Relaxed point defects in CaZr4Se8 (R-3m)

Each is one defect in a periodic cell, named by the atoms that it adds and removes. Nearby atoms may have rearranged, and its site needn't be the most stable one. Unless it was free, the lattice is the bulk crystal's, which may come from another functional.

One Zr vacancy (Ca4Se32Zr15), relaxed in r2SCAN+rVV10:
51
Lattice="-7.5488 -4.3583 6.8159 0 8.7166 6.8159 -7.5488 4.3583 -6.8159" pbc="T T T"
Se -9.468 3.25 -5.018
Se -5.629 3.25 -5.018
Se -7.549 6.575 -5.018
Zr -3.774 2.179 -3.408
Se -7.549 4.358 -1.837
Ca -7.549 0 0
Ca 0 0 0
Ca -3.774 6.537 0
Se -9.477 -1.1 1.822
Se -5.621 -1.1 1.822
Se -11.327 2.177 1.825
Se -7.549 2.199 1.824
Se -3.77 2.177 1.825
Se -13.24 5.418 1.822
Se -9.418 5.438 1.824
Se -5.679 5.438 1.824
Se -1.857 5.418 1.822
Se -7.549 8.721 1.825
Se -11.312 8.758 1.822
Se -3.786 8.758 1.822
Zr -7.549 -2.169 3.401
Zr -3.774 -2.179 3.408
Zr -13.201 1.095 3.415
Zr -1.896 1.095 3.415
Zr -9.376 1.194 3.408
Zr -5.722 1.194 3.408
Zr -11.203 4.358 3.408
Zr -3.894 4.358 3.408
Zr 0 4.358 3.408
Zr -9.376 7.523 3.408
Zr -5.722 7.523 3.408
Zr -13.201 7.622 3.401
Zr -1.896 7.622 3.401
Zr -7.549 10.885 3.415
Se -11.312 -0.041 4.994
Se -7.549 -0.005 4.991
Se -3.786 -0.041 4.994
Se -13.24 3.299 4.994
Se -9.418 3.279 4.992
Se -5.679 3.279 4.992
Se -1.857 3.299 4.994
Se -11.327 6.54 4.991
Se -7.549 6.517 4.992
Se -3.77 6.54 4.991
Se -9.477 9.817 4.994
Se -5.621 9.817 4.994
Ca -3.774 2.179 6.816
Se -7.549 4.358 8.653
Se -7.549 2.142 11.834
Se -9.468 5.467 11.834
Se -5.629 5.467 11.834

One Se vacancy (Ca4Se31Zr16), relaxed in r2SCAN+rVV10:
51
Lattice="-7.5488 -4.3583 6.8159 0 8.7166 6.8159 -7.5488 4.3583 -6.8159" pbc="T T T"
Se -9.407 3.286 -4.938
Se -5.691 3.286 -4.938
Se -7.549 6.504 -4.938
Se -11.151 2.279 1.626
Se -3.947 2.279 1.626
Se -7.549 8.518 1.626
Se -7.549 2.239 1.662
Se -9.385 5.418 1.662
Se -5.713 5.418 1.662
Se -9.462 -1.106 1.763
Se -5.636 -1.106 1.763
Se -13.238 5.434 1.763
Se -1.86 5.434 1.763
Se -11.325 8.747 1.763
Se -3.773 8.747 1.763
Zr -12.867 1.288 3.152
Zr -2.23 1.288 3.152
Zr -7.549 10.5 3.152
Zr -7.549 4.358 3.333
Zr -7.549 -2.171 3.393
Zr -9.316 1.139 3.366
Zr -5.782 1.139 3.366
Zr -11.22 4.438 3.366
Zr -3.877 4.438 3.366
Zr -9.453 7.498 3.366
Zr -5.644 7.498 3.366
Zr -1.894 7.623 3.393
Se -11.352 0 4.919
Se -3.746 0 4.919
Se -13.225 3.244 4.919
Se -1.873 3.244 4.919
Se -9.421 9.831 4.919
Se -5.676 9.831 4.919
Se -7.549 -0.009 5.01
Se -9.375 3.304 4.988
Se -5.723 3.304 4.988
Se -11.331 6.542 5.01
Se -7.549 6.466 4.988
Se -3.767 6.542 5.01
Ca -11.293 2.197 6.761
Ca -3.805 2.197 6.761
Ca -7.549 8.682 6.761
Se -7.549 4.358 8.631
Zr -7.549 0.067 10.185
Zr -5.655 3.265 10.209
Zr -11.265 6.504 10.185
Zr -3.832 6.504 10.185
Se -7.549 2.129 11.839
Se -9.479 5.473 11.839
Se -5.618 5.473 11.839
Ca -7.549 4.358 13.592
